Relaxed structures from a DFT study of an extra O atom in amorphous Ta36Si14N50

They can include metastable forms, forms that only their symmetry keeps from distorting, and reference structures, such as a clean host or a free molecule. Many lattices were held, and may come from another functional. Learned potentials proposed many of the starting structures, and made any amorphous part.

A cell of the glass with one added O atom (56 N, 1 O, 16 Si and 40 Ta atoms), relaxed in r2SCAN:
113
Lattice="11.0577 0.0484 -0.0249 0.0486 11.1863 -0.1734 -0.0242 -0.1724 11.2624" pbc="T T T"
Ta 2.806 10.568 -0.159
Si 7.656 10.628 -0.012
N 10.2 1.538 0.123
N 7.999 6.088 0.132
N 4.208 5.951 0.205
N 1.907 1.298 0.339
Ta 10.301 10.478 0.299
Ta 5.994 1.57 0.438
N 1.781 4.114 0.426
Ta 9.725 7.376 0.428
N 3.68 8.764 0.688
N 7.336 3.118 0.782
N 1.218 9.72 0.868
Si 2.565 2.751 1.117
Si 8.036 4.663 1.128
N 4.311 2.733 1.155
Ta 5.3 10.123 1.238
N 9.662 4.008 1.515
N 6.263 8.256 1.664
Ta 8.902 1.883 1.828
Ta 4.579 7.212 1.775
N 9.961 8.974 1.906
N 3.459 10.971 1.971
Ta 5.236 4.253 2.141
Ta 7.882 9.256 2.275
Ta 1.446 0.383 2.429
Ta 2.444 8.907 2.393
N 7.043 5.217 2.467
Si 6.791 0.554 2.685
N 9.769 6.431 2.664
N 2.332 2.303 2.776
N 3.907 5.468 2.776
N 1.205 7.365 2.767
Si 10.269 10.744 2.756
Ta 4.438 1.364 3.023
Si 10.24 4.812 2.96
N 10.655 1.612 3.053
Si 10.638 7.853 3.076
N 0.759 4.485 3.713
Ta 2.2 5.91 3.708
N 8.119 2.527 3.832
N 5.187 3.338 3.884
N 7.913 8.039 3.863
Ta 7.911 6.103 3.995
Si 4.364 8.832 4.201
Ta 0.953 2.396 4.357
O 2.673 9.176 4.357
N 1.779 0.511 4.547
N 10.482 8.666 4.571
Ta 9.257 0.998 4.678
Si 8.899 3.779 4.789
N 4.544 0.96 5.106
N 6.25 5.695 5.137
Ta 0.455 10.354 5.144
Ta 6.438 2.047 5.176
Si 4.956 4.463 5.169
N 7.387 0.107 5.294
Ta 8.448 9.409 5.345
N 3.609 5.455 5.355
N 1.326 6.517 5.491
N 10.228 2.855 5.558
Ta 5.575 10.591 5.885
N 6.573 8.722 5.995
Ta 0.535 4.527 6.083
Ta 5.33 7.228 6.119
N 9.779 10.998 6.129
N 1.832 2.741 6.233
Ta 10.868 7.728 6.338
Ta 2.737 0.916 6.351
N 5.356 3.463 6.53
Si 2.659 6.2 6.544
Ta 7.28 4.518 6.733
N 7.891 2.608 7.006
Si 9.524 5.659 7.024
N 1.345 10.832 7.006
N 3.54 7.56 7.053
N 9.15 8.461 7.072
N 3.998 10.519 7.094
Ta 7.992 0.622 7.381
N 1.86 5.161 7.62
Ta 2.536 9.23 7.581
Ta 9.799 3.105 7.893
Ta 7.345 8.797 7.97
Ta 10.473 10.189 7.964
N 6.497 10.674 7.978
N 3.569 1.81 8.147
N 0.697 8.111 8.088
Ta 1.997 3.239 8.286
Si 6.312 6.434 8.395
Ta 5.113 3.403 8.572
N 9.486 0.872 8.658
N 6.581 4.759 8.921
Ta 0.361 5.947 8.894
Ta 4.844 0.433 8.976
N 0.554 2.347 9.338
Ta 8.588 5.406 9.379
N 5.662 7.768 9.36
N 6.086 1.931 9.524
N 3.509 4.113 9.457
N 2.941 9.221 9.458
N 8.954 3.462 9.835
N 0.583 10.591 9.827
Si 9.109 8.81 9.857
Ta 0.978 8.494 10.083
N 2.041 6.559 10.184
Ta 8.343 1.642 10.301
Ta 3.92 7.537 10.316
Si 0.551 1.042 10.455
N 10.464 5.624 10.646
Si 2.777 5.036 10.741
Ta 10.861 3.747 10.798
N 4.652 -0.064 10.872
Ta 7.031 7.729 10.961

A cell of the glass with one added O atom (56 N, 1 O, 16 Si and 40 Ta atoms), relaxed in r2SCAN:
113
Lattice="10.7636 0.2143 0.0063 0.2083 11.085 0.1058 0.0055 0.1071 11.3319" pbc="T T T"
N 4.595 3.721 0.144
N 2.933 5.87 0.103
N 0.584 8.478 0.149
N 0.192 1.33 0.249
Ta 1.22 4.864 0.263
Si 8.243 5.677 0.268
N 5.514 1.005 0.509
Ta 2.224 1.829 0.484
Ta 4.517 7.164 0.457
N 2.564 10.691 0.669
N 9.227 10.386 0.846
Ta 9.257 8.257 0.943
Ta 0.546 10.377 0.954
Si 8.134 2.191 1.557
N 1.259 3.315 1.629
Si 4.517 4.241 1.774
Ta 6.222 9.008 1.786
N 5.244 5.801 1.889
Si 9.947 5.914 1.906
N 3.128 8.013 1.937
N 3.359 1.662 2.2
Ta 1.031 7.598 2.154
Si 2.955 9.784 2.216
N 4.678 10.236 2.172
Ta 10.581 2.146 2.369
Ta 5.454 0.894 2.538
Ta 7.137 6.448 2.487
Si 7.02 3.829 2.695
N 8.089 8.66 2.669
N 5.429 3.145 2.802
Ta 8.881 10.84 2.826
N 3.29 4.708 2.946
Ta 3.904 6.716 3.25
Ta 1.18 4.632 3.284
Si 2.212 1.175 3.426
N 5.732 7.738 3.83
Ta 0.927 10.243 3.834
N 10.124 3.474 3.885
Ta 9.601 7.822 3.931
N 10.063 0.891 3.956
N 7.117 0.491 4.083
Si 9.084 4.874 4.071
O 7.74 3.709 4.209
N 1.904 2.72 4.323
Ta 3.852 3.144 4.304
N 8.134 6.335 4.371
Ta 7.127 9.368 4.462
N 4.438 1.17 4.56
N 9.364 9.721 4.591
Ta 8.734 2.033 4.96
Ta 1.554 7.375 5.036
N 1.631 5.279 5.207
N 3.617 7.019 5.26
Si 5.067 7.91 5.522
N 1.877 9.434 5.496
N 5.295 9.677 5.621
Ta 0.299 3.744 5.749
Ta 3.449 10.893 5.838
Ta 6.141 0.548 5.917
N 4.331 4.125 5.879
N 10.451 7.534 5.877
N 7.106 2.299 6.435
Ta 8.761 6.209 6.362
N 10.065 2.174 6.534
Ta 9.368 9.421 6.552
N 1.999 0.967 6.659
N 7.184 4.961 6.724
Ta 2.867 5.446 6.787
N 8.161 10.971 7.142
Ta 5.738 3.646 7.189
N 5.459 7.395 7.163
Ta 6.827 9.076 7.208
Si 0.42 0.897 7.283
N 4.484 0.906 7.297
N 10.123 5 7.34
Si 1.621 9.268 7.284
N 1.987 3.611 7.38
Ta 8.547 3.453 7.55
N 10.948 10.532 7.541
N 3.285 9.537 7.566
Ta 0.446 6.667 7.829
Ta 2.93 1.938 8.273
Ta 6.577 6.151 8.305
Si 8.004 1.031 8.357
Si 8.626 7.687 8.53
N 2.951 6.489 8.587
Si 5.473 10.872 8.573
N 4.391 3.356 8.725
N 1.073 8.431 8.737
Ta 4.384 8.45 8.714
N 0.842 1.544 8.835
Ta 0.67 4.021 8.846
N 6.978 3.891 9.093
N 6.477 0.838 9.241
N 9.129 0.513 9.643
N 9.662 3.333 9.562
Ta 10.412 9.743 9.676
Ta 3.988 5.147 9.788
N 0.53 5.845 9.819
Si 10.324 1.745 10
N 5.465 6.542 10.039
N 8.927 8.588 10.133
N 3.57 1.34 10.172
Ta 5.487 2.532 10.337
Ta 1.893 7.464 10.336
N 1.971 3.547 10.352
Si 8.189 3.827 10.352
Ta 7.02 7.861 10.597
N 3.573 8.712 10.562
N 6.33 9.8 11.132
Ta 4.41 10.68 11.104
Ta 7.371 0.258 11.218
N 7.584 2.474 11.223

A cell of the glass with one added O atom (56 N, 1 O, 16 Si and 40 Ta atoms), relaxed in r2SCAN:
113
Lattice="10.7636 0.2143 0.0063 0.2083 11.085 0.1058 0.0055 0.1071 11.3319" pbc="T T T"
N 0.311 1.331 0.25
Ta 1.364 4.765 0.151
N 2.963 5.902 0.183
N 0.611 8.463 0.224
N 4.646 3.634 0.302
Si 8.131 5.738 0.389
Ta 2.351 1.835 0.531
Ta 4.489 7.243 0.532
N 5.527 0.601 0.615
N 9.407 10.49 0.727
Ta 9.216 8.356 0.915
N 2.755 10.677 0.856
Ta 0.692 10.375 0.984
Ta 6.355 9.542 1.315
Si 8.208 2.135 1.582
N 1.432 3.381 1.619
Si 10.109 5.968 1.617
Si 4.79 4.26 1.89
N 5.314 5.9 1.9
N 3.254 8.048 2.027
N 3.517 1.604 2.245
Ta 1.124 7.579 2.21
Ta 10.69 2.258 2.347
Si 3.175 9.797 2.381
Ta 6.989 6.874 2.488
Ta 5.491 0.923 2.646
N 7.964 8.807 2.569
Ta 8.882 10.776 2.768
N 4.903 10.088 2.874
N 3.457 4.635 3.016
N 5.652 3.222 3.066
Ta 1.293 4.696 3.248
Si 2.29 1.119 3.377
Si 8.993 4.826 3.397
Ta 3.833 6.617 3.352
Si 7.392 3.155 3.456
N 9.935 1.101 3.823
Ta 9.592 7.944 3.803
Ta 0.865 10.315 3.841
N 10.331 3.861 3.972
Ta 6.473 9.355 4.024
N 8.346 6.269 4.143
N 5.64 7.378 4.139
N 7.02 0.204 4.153
N 1.997 2.703 4.2
Ta 3.999 3.122 4.377
N 9.723 9.816 4.536
N 4.393 1.143 4.663
Ta 1.434 7.366 5.078
Ta 8.496 1.397 5.216
N 1.525 5.191 5.226
N 3.453 6.989 5.36
N 1.848 9.46 5.444
Si 4.913 7.814 5.647
O 7.702 8.437 5.576
Ta 0.826 3.277 5.707
N 10.297 7.417 5.669
N 5.183 9.578 5.705
Ta 3.293 10.913 5.909
Ta 5.91 0.537 5.996
N 4.275 4.162 5.952
Ta 8.618 6.328 6.281
N 6.904 2.313 6.42
N 1.824 1.273 6.495
N 10.005 2.232 6.512
N 7.127 4.988 6.632
Ta 9.467 9.251 6.558
Ta 2.815 5.528 6.837
N 8.123 11.014 6.931
N 9.995 5.04 7.171
N 5.466 7.363 7.187
Si 1.449 9.164 7.232
Si 0.341 0.915 7.284
Ta 5.667 3.663 7.265
N 4.283 0.908 7.389
Ta 8.489 3.516 7.434
Ta 6.756 9.101 7.365
N 1.999 3.718 7.451
N 3.129 9.563 7.535
N 10.892 10.56 7.502
Ta 0.288 6.837 7.828
Si 7.986 1.086 8.232
Ta 2.834 2.026 8.374
Ta 6.602 6.108 8.369
Si 8.618 7.746 8.531
N 2.963 6.489 8.647
Ta 4.185 8.348 8.572
Si 5.448 10.945 8.63
N 0.825 1.498 8.826
Ta 0.514 4.159 8.759
N 1.089 8.506 8.839
N 4.462 3.295 8.87
N 7.158 4.113 8.993
N 6.486 1.072 9.158
N 9.143 0.551 9.527
N 9.64 3.352 9.611
Ta 10.378 9.764 9.663
Ta 4.004 5.112 9.845
N 0.507 5.885 9.774
Si 10.356 1.776 10.013
N 5.462 6.52 10.093
N 3.504 1.308 10.222
N 2.046 3.533 10.182
N 8.951 8.531 10.17
Ta 1.866 7.414 10.345
Si 8.142 3.864 10.396
Ta 5.31 2.282 10.478
Ta 6.955 7.935 10.479
N 3.539 8.651 10.475
N 6.449 9.924 10.568
Ta 4.34 10.431 10.871
Ta 7.533 0.324 11.041
N 7.528 2.501 11.296

A cell of the glass after its guest was taken out (56 N, 16 Si and 40 Ta atoms), relaxed in r2SCAN:
112
Lattice="10.7636 0.2143 0.0063 0.2083 11.085 0.1058 0.0055 0.1071 11.3319" pbc="T T T"
N 2.987 5.9 0.105
Ta 1.409 4.72 0.193
N 0.578 8.443 0.236
N 0.33 1.312 0.253
N 4.662 3.65 0.286
Si 8.096 5.769 0.412
Ta 2.379 1.771 0.506
Ta 4.497 7.332 0.51
N 5.532 0.655 0.619
N 9.413 10.433 0.698
Ta 9.192 8.29 0.896
N 2.792 10.653 0.862
Ta 0.726 10.362 0.98
Ta 6.353 9.508 1.348
Si 8.227 2.175 1.564
N 1.46 3.325 1.64
Si 10.127 5.908 1.562
Si 4.8 4.284 1.874
N 5.28 5.941 1.878
N 3.253 8.033 2.072
N 3.512 1.585 2.231
Ta 1.072 7.573 2.218
Ta 10.697 2.247 2.342
Si 3.222 9.79 2.389
Ta 6.954 6.882 2.537
Ta 5.467 0.923 2.625
N 7.941 8.806 2.576
Ta 8.912 10.78 2.73
N 4.984 10.08 2.884
N 3.469 4.636 3.009
N 5.663 3.253 3.057
Ta 1.31 4.678 3.268
Si 7.401 3.173 3.431
Si 9.022 4.814 3.37
Ta 3.832 6.624 3.364
Si 2.38 1.099 3.462
N 9.958 1.087 3.823
Ta 9.549 7.927 3.816
Ta 0.872 10.314 3.835
N 10.346 3.837 3.981
N 7.014 0.294 4.069
N 2.039 2.704 4.225
N 8.36 6.241 4.152
N 5.647 7.385 4.154
Ta 6.584 9.348 4.206
Ta 4.038 3.154 4.386
N 9.617 9.831 4.526
N 4.311 1.147 4.633
Ta 1.419 7.38 5.079
Ta 8.51 1.459 5.205
N 1.521 5.186 5.235
N 3.451 7 5.359
N 1.785 9.453 5.486
Ta 0.844 3.242 5.712
N 10.303 7.421 5.7
Si 4.903 7.842 5.659
N 5.059 9.617 5.663
Ta 5.92 0.513 5.921
Ta 3.281 10.862 5.945
N 4.274 4.191 5.961
Ta 8.633 6.297 6.274
N 6.884 2.348 6.364
N 1.81 1.258 6.511
N 10.01 2.231 6.533
Ta 9.452 9.331 6.463
N 7.118 4.993 6.618
Ta 2.8 5.534 6.836
N 8.167 11.098 6.908
Ta 6.808 9.143 7.099
N 10.002 5.036 7.204
N 5.427 7.42 7.224
Si 0.332 0.902 7.309
Ta 5.672 3.67 7.265
Si 1.443 9.154 7.286
N 4.292 0.873 7.372
Ta 8.48 3.518 7.444
N 2.012 3.701 7.444
N 3.103 9.538 7.597
N 10.881 10.543 7.575
Ta 0.26 6.735 7.817
Si 7.986 1.111 8.239
Ta 6.582 6.135 8.316
Ta 2.854 1.995 8.369
Si 8.568 7.803 8.453
N 2.958 6.484 8.639
Si 5.514 10.901 8.557
Ta 4.211 8.349 8.683
N 0.818 1.522 8.835
Ta 0.532 4.11 8.782
N 0.987 8.436 8.841
N 4.438 3.301 8.862
N 7.141 4.141 8.99
N 6.478 1.061 9.15
N 9.131 0.575 9.548
N 9.625 3.357 9.62
Ta 10.367 9.785 9.736
Ta 4.055 5.134 9.831
N 0.491 5.808 9.803
Si 10.354 1.787 10.027
N 5.466 6.543 10.102
N 8.957 8.493 10.118
N 3.54 1.248 10.196
N 2.025 3.48 10.206
Ta 1.821 7.396 10.349
Si 8.132 3.907 10.39
Ta 6.917 8.02 10.425
Ta 5.315 2.284 10.477
N 3.351 8.664 10.548
N 6.548 10 10.648
Ta 4.42 10.332 10.815
Ta 7.567 0.379 11.089
N 7.522 2.548 11.287

A cell of the glass after its guest was taken out (56 N, 16 Si and 40 Ta atoms), relaxed in r2SCAN:
112
Lattice="10.7636 0.2143 0.0063 0.2083 11.085 0.1058 0.0055 0.1071 11.3319" pbc="T T T"
N 2.983 5.913 0.09
N 0.331 1.297 0.247
Ta 1.414 4.716 0.18
N 0.579 8.44 0.197
N 4.67 3.662 0.28
Si 8.099 5.772 0.406
Ta 2.372 1.754 0.504
Ta 4.492 7.342 0.499
N 5.523 0.649 0.627
N 9.404 10.445 0.717
Ta 9.204 8.3 0.903
N 2.782 10.645 0.871
Ta 0.708 10.344 0.982
Ta 6.35 9.509 1.364
Si 10.132 5.899 1.544
Si 8.225 2.192 1.561
N 1.465 3.32 1.634
Si 4.81 4.29 1.868
N 5.291 5.949 1.872
N 3.245 8.026 2.078
N 3.504 1.577 2.233
Ta 1.051 7.567 2.223
Ta 10.693 2.252 2.329
Si 3.212 9.782 2.397
Ta 6.973 6.889 2.536
Ta 5.455 0.922 2.63
N 7.966 8.816 2.586
Ta 8.889 10.804 2.735
N 4.971 10.075 2.889
N 3.475 4.637 3
N 5.668 3.253 3.051
Ta 1.316 4.668 3.256
Si 7.407 3.192 3.43
Si 9.045 4.825 3.368
Ta 3.856 6.622 3.351
Si 2.376 1.106 3.474
N 9.949 1.113 3.808
Ta 9.547 7.985 3.851
Ta 0.861 10.314 3.85
N 10.358 3.835 3.97
N 6.997 0.294 4.081
N 2.048 2.715 4.237
N 8.435 6.262 4.169
N 5.67 7.374 4.154
Ta 6.582 9.343 4.199
Ta 4.045 3.16 4.386
N 4.298 1.146 4.637
N 9.607 9.897 4.556
Ta 1.433 7.305 5.039
Ta 8.494 1.46 5.194
N 1.498 5.188 5.247
N 3.463 6.993 5.341
N 1.757 9.414 5.523
Ta 0.834 3.242 5.72
Si 4.913 7.825 5.655
N 5.058 9.606 5.666
N 10.362 7.579 5.814
Ta 5.912 0.51 5.929
N 4.29 4.214 5.945
Ta 3.288 10.857 5.935
N 6.874 2.369 6.338
Ta 8.656 6.312 6.277
N 1.798 1.243 6.5
N 9.994 2.215 6.52
Ta 9.325 9.388 6.463
N 7.147 5.012 6.62
Ta 2.81 5.531 6.849
N 8.128 11.125 6.946
Ta 6.757 9.133 7.139
N 10.011 5 7.156
N 5.418 7.391 7.217
Si 0.318 0.897 7.295
Ta 5.675 3.687 7.257
Si 1.493 9.226 7.292
N 4.291 0.876 7.366
Ta 8.478 3.512 7.436
N 2.044 3.681 7.432
N 3.132 9.573 7.616
N 10.866 10.53 7.556
Ta 0.246 6.62 7.862
Si 7.976 1.125 8.264
Ta 6.587 6.136 8.324
Ta 2.855 1.984 8.359
Si 8.555 7.795 8.465
N 2.974 6.476 8.64
Si 5.499 10.905 8.573
N 0.974 8.389 8.732
Ta 4.235 8.352 8.694
N 0.809 1.51 8.822
Ta 0.56 4.065 8.789
N 4.45 3.292 8.857
N 7.154 4.151 8.982
N 6.465 1.064 9.162
N 9.127 0.558 9.55
N 9.627 3.348 9.619
Ta 10.372 9.759 9.69
Ta 4.071 5.127 9.829
N 0.49 5.795 9.811
Si 10.35 1.77 10.023
N 5.463 6.549 10.1
N 8.96 8.497 10.121
N 3.539 1.244 10.199
N 2.028 3.453 10.207
Ta 1.817 7.384 10.308
Si 8.137 3.907 10.386
Ta 6.922 8.012 10.441
Ta 5.308 2.279 10.48
N 3.34 8.667 10.537
N 6.553 9.997 10.662
Ta 4.418 10.337 10.833
Ta 7.564 0.38 11.098
N 7.519 2.548 11.283

A cell of the glass after its guest was taken out (56 N, 16 Si and 40 Ta atoms), relaxed in r2SCAN:
112
Lattice="10.7636 0.2143 0.0063 0.2083 11.085 0.1058 0.0055 0.1071 11.3319" pbc="T T T"
N 3.003 5.888 0.072
N 0.207 1.388 0.248
N 4.676 3.715 0.233
Ta 1.324 4.865 0.197
N 0.603 8.534 0.161
Si 8.265 5.654 0.339
N 5.507 0.993 0.534
Ta 2.261 1.857 0.478
Ta 4.529 7.177 0.529
N 2.602 10.725 0.711
N 9.272 10.429 0.786
Ta 9.272 8.309 0.915
Ta 0.57 10.427 0.962
Si 8.196 2.221 1.538
N 1.375 3.397 1.602
Si 10.102 6.037 1.71
Ta 6.273 9.057 1.755
Si 4.765 4.207 1.883
N 5.414 5.788 1.902
N 3.128 8.01 1.865
Ta 1.117 7.637 2.144
N 3.374 1.662 2.229
Si 2.934 9.784 2.253
N 4.662 10.179 2.348
Ta 10.633 2.31 2.352
Ta 7.189 6.605 2.454
Ta 5.376 0.829 2.556
N 8.077 8.652 2.662
Ta 8.848 10.804 2.774
N 5.519 3.077 3.016
N 3.462 4.689 2.996
Ta 1.308 4.747 3.2
Ta 3.985 6.702 3.253
Si 2.152 1.181 3.38
Si 7.228 3.076 3.387
N 10.205 3.936 3.704
N 9.92 1.081 3.81
Ta 0.828 10.302 3.812
Ta 9.635 7.843 3.88
N 6.947 0.236 4.04
N 5.788 7.637 3.991
N 8.366 6.209 4.19
N 1.815 2.733 4.264
Si 8.697 4.51 4.328
Ta 3.793 3.112 4.35
Ta 7.12 9.243 4.539
N 4.362 1.125 4.597
N 9.426 9.786 4.57
Ta 1.558 7.422 5.037
N 1.559 5.279 5.181
Ta 8.537 1.482 5.252
N 3.589 6.972 5.294
N 1.826 9.47 5.463
Si 5.029 7.864 5.598
N 5.275 9.618 5.642
Ta 0.219 3.704 5.664
N 10.437 7.459 5.758
Ta 5.962 0.505 5.908
N 4.254 4.126 5.905
Ta 3.347 10.874 5.858
N 6.867 2.344 6.332
Ta 8.745 6.26 6.334
N 10.107 2.167 6.509
Ta 9.433 9.309 6.532
N 7.141 5.009 6.649
N 1.97 0.995 6.655
Ta 2.821 5.459 6.768
N 8.172 11.081 6.969
Ta 5.686 3.695 7.202
N 5.483 7.401 7.207
Ta 6.848 9.113 7.237
Si 0.41 0.877 7.299
N 4.393 0.888 7.342
N 10.116 5.053 7.259
Si 1.555 9.198 7.267
Ta 8.515 3.411 7.365
N 1.956 3.633 7.381
N 3.235 9.494 7.535
N 10.922 10.52 7.545
Ta 0.389 6.769 7.804
Si 7.983 1.067 8.298
Ta 2.875 1.966 8.305
Ta 6.598 6.133 8.335
Si 8.626 7.719 8.525
N 3.01 6.518 8.574
Si 5.46 10.898 8.582
Ta 4.345 8.434 8.684
N 4.385 3.363 8.759
Ta 0.639 4.116 8.8
N 1.087 8.483 8.813
N 0.855 1.482 8.855
N 6.982 3.987 9.058
N 6.482 0.867 9.223
N 9.656 3.343 9.489
N 9.112 0.547 9.595
Ta 10.388 9.774 9.657
Ta 4.032 5.18 9.766
N 0.567 5.895 9.79
Si 10.325 1.777 9.987
N 5.492 6.578 10.074
N 3.583 1.352 10.185
N 8.95 8.543 10.155
N 1.986 3.541 10.273
Si 8.193 3.866 10.293
Ta 5.477 2.546 10.373
Ta 1.914 7.503 10.358
N 3.614 8.719 10.546
Ta 7.027 7.904 10.59
N 6.327 9.83 11.106
Ta 4.409 10.662 11.059
Ta 7.382 0.3 11.202
N 7.569 2.544 11.237

A cell of the glass with one added O atom (56 N, 1 O, 16 Si and 40 Ta atoms), relaxed in r2SCAN:
113
Lattice="10.7636 0.2143 0.0063 0.2083 11.085 0.1058 0.0055 0.1071 11.3319" pbc="T T T"
N 4.675 3.755 0.124
N 2.978 5.901 0.125
N 0.115 1.387 0.229
Si 8.225 5.671 0.208
N 0.513 8.52 0.193
Ta 1.318 4.816 0.268
Ta 2.183 1.837 0.428
Ta 4.512 7.203 0.433
N 5.503 0.976 0.49
N 2.476 10.682 0.652
N 9.163 10.415 0.846
Ta 9.206 8.268 0.921
Ta 0.461 10.461 0.992
Si 8.187 2.192 1.475
N 1.319 3.335 1.665
Si 10.018 5.909 1.66
Si 4.677 4.23 1.782
N 5.352 5.808 1.857
Ta 6.145 8.938 1.92
N 3.383 1.638 2.039
Ta 1.008 7.502 2.066
N 3.018 8.069 2.103
Si 2.852 9.834 2.233
N 4.588 10.206 2.208
Ta 10.552 2.28 2.417
Ta 7.28 6.362 2.447
Ta 5.421 0.799 2.477
N 8.059 8.514 2.664
N 5.551 3.08 2.787
Ta 8.828 10.889 2.828
Si 7.225 3.63 2.902
N 3.482 4.672 3.033
Ta 4.012 6.729 3.212
Ta 1.357 4.715 3.269
Si 2.458 1.161 3.443
Ta 0.798 10.421 3.844
N 5.8 7.688 3.894
Ta 9.639 7.737 3.851
N 6.961 0.369 4.034
N 9.845 1.08 3.957
N 10.44 3.848 4.03
N 2.163 2.751 4.237
N 8.486 6.036 4.25
N 4.154 1.001 4.432
Ta 4.206 3.167 4.376
Ta 7.188 9.31 4.5
N 9.449 9.709 4.514
Si 8.842 4.326 4.559
Ta 1.539 7.36 5.104
Ta 8.31 1.827 5.158
N 3.628 7.063 5.232
O 6.019 2.579 5.307
N 1.636 5.216 5.256
N 1.886 9.477 5.384
Si 5.084 7.933 5.535
N 5.337 9.701 5.621
Ta 0.998 3.244 5.722
N 10.411 7.425 5.753
Ta 5.982 0.564 5.901
Ta 3.302 10.899 5.9
N 4.25 4.227 5.96
Ta 8.723 6.272 6.373
N 1.844 1.279 6.493
N 10.07 2.336 6.527
Ta 9.509 9.277 6.513
N 7.036 5.027 6.602
Ta 2.99 5.597 6.775
N 8.152 10.811 6.951
N 7.353 2.059 7.183
Ta 5.819 3.591 7.166
N 5.401 7.418 7.187
Si 1.526 9.19 7.24
Si 0.334 0.938 7.276
N 4.325 0.925 7.332
N 10.203 5.217 7.333
Ta 6.817 9.048 7.277
Ta 8.654 3.77 7.355
N 10.916 10.567 7.439
N 2.01 3.768 7.499
N 3.201 9.567 7.532
Ta 0.405 6.868 7.807
Si 7.794 0.768 8.246
Ta 2.87 2.041 8.345
Ta 6.588 6.14 8.331
Si 8.629 7.71 8.529
Si 5.345 10.851 8.542
N 2.912 6.556 8.603
N 4.437 3.344 8.736
Ta 4.324 8.457 8.716
N 0.855 1.42 8.852
Ta 0.569 4.208 8.851
N 1.11 8.602 8.868
N 7.042 4.061 9.011
N 6.407 0.67 9.295
N 9.639 3.34 9.446
N 9.063 0.586 9.455
Ta 10.384 9.818 9.676
Ta 3.985 5.148 9.76
N 0.546 5.932 9.827
Si 10.285 1.767 9.942
N 5.428 6.601 10.016
N 8.886 8.648 10.126
N 3.579 1.335 10.18
Ta 5.486 2.529 10.328
N 2.002 3.522 10.277
Si 8.188 3.84 10.278
Ta 1.826 7.489 10.393
Ta 7.022 7.887 10.553
N 3.543 8.711 10.613
Ta 4.33 10.659 11.133
N 7.578 2.475 11.157
N 6.176 9.681 11.217
Ta 7.456 11.258 11.337

A cell of the glass after its guest was taken out (56 N, 16 Si and 40 Ta atoms), relaxed in r2SCAN:
112
Lattice="10.7636 0.2143 0.0063 0.2083 11.085 0.1058 0.0055 0.1071 11.3319" pbc="T T T"
N 2.997 5.886 0.078
N 0.113 1.374 0.228
N 4.674 3.741 0.164
Ta 1.318 4.844 0.245
N 0.515 8.517 0.178
Si 8.253 5.655 0.288
N 5.5 0.978 0.517
Ta 2.166 1.842 0.455
Ta 4.513 7.184 0.476
N 2.477 10.684 0.627
Ta 9.22 8.269 0.928
N 9.164 10.42 0.871
Ta 0.466 10.44 0.952
Si 8.214 2.216 1.506
N 1.274 3.366 1.646
Si 10.048 5.965 1.735
Si 4.666 4.22 1.817
N 3.045 7.98 1.823
N 5.353 5.789 1.869
Ta 6.157 8.958 1.911
N 3.387 1.621 2.087
Ta 1.062 7.584 2.137
Si 2.85 9.762 2.168
N 4.561 10.166 2.176
Ta 5.419 0.76 2.511
Ta 10.551 2.257 2.458
Ta 7.233 6.372 2.496
N 8.049 8.484 2.669
N 5.542 3.081 2.865
Si 7.216 3.609 2.944
Ta 8.866 10.95 2.861
N 3.433 4.681 3.012
Ta 3.948 6.71 3.217
Si 2.275 1.121 3.321
Ta 1.289 4.701 3.268
Ta 0.849 10.274 3.838
N 5.767 7.71 3.879
Ta 9.601 7.745 3.894
N 10.02 0.976 4.024
N 7.037 0.459 4.071
N 10.342 3.81 4.064
N 2.061 2.683 4.191
Ta 4.096 3.074 4.347
N 8.438 6.06 4.265
N 4.321 1.031 4.51
Ta 7.16 9.375 4.47
N 9.413 9.696 4.528
Si 8.757 4.353 4.584
Ta 8.491 1.777 5.118
Ta 1.533 7.344 5.09
N 1.611 5.187 5.248
N 3.619 7.028 5.248
N 1.889 9.465 5.428
Si 5.065 7.948 5.516
N 5.317 9.72 5.605
Ta 0.969 3.235 5.727
N 10.409 7.403 5.771
Ta 5.986 0.652 5.904
N 4.249 4.143 5.915
Ta 3.34 10.923 5.864
Ta 8.72 6.265 6.405
N 1.846 1.274 6.488
Ta 9.503 9.276 6.518
N 10.064 2.322 6.584
N 7.012 4.99 6.586
Ta 2.975 5.579 6.782
N 8.223 10.898 6.899
N 7.246 2.095 7.023
Ta 5.736 3.587 7.163
N 5.44 7.451 7.154
Ta 6.829 9.12 7.231
Si 1.549 9.197 7.244
Si 0.353 0.922 7.291
N 4.335 0.956 7.333
N 10.185 5.192 7.35
Ta 8.622 3.753 7.381
N 2.025 3.746 7.495
N 3.217 9.6 7.527
N 10.93 10.554 7.465
Ta 0.417 6.839 7.814
Si 7.794 0.838 8.193
Ta 6.562 6.142 8.291
Ta 2.869 2.025 8.35
Si 8.599 7.736 8.536
Si 5.388 10.894 8.536
N 2.944 6.546 8.596
Ta 4.352 8.504 8.683
N 4.424 3.352 8.761
Ta 0.589 4.204 8.844
N 0.864 1.427 8.86
N 1.119 8.576 8.857
N 7.051 4.029 9.019
N 6.427 0.754 9.28
N 9.055 0.605 9.439
N 9.646 3.355 9.463
Ta 10.37 9.815 9.629
Ta 4.019 5.17 9.745
N 0.56 5.941 9.836
Si 10.286 1.773 9.943
N 5.468 6.584 10.027
N 8.9 8.635 10.144
N 3.571 1.351 10.197
N 1.972 3.525 10.303
Si 8.193 3.846 10.3
Ta 5.489 2.538 10.363
Ta 1.863 7.523 10.408
N 3.591 8.72 10.544
Ta 7.02 7.881 10.576
Ta 4.349 10.667 11.118
N 7.58 2.492 11.19
N 6.229 9.72 11.189
Ta 7.48 11.301 11.347
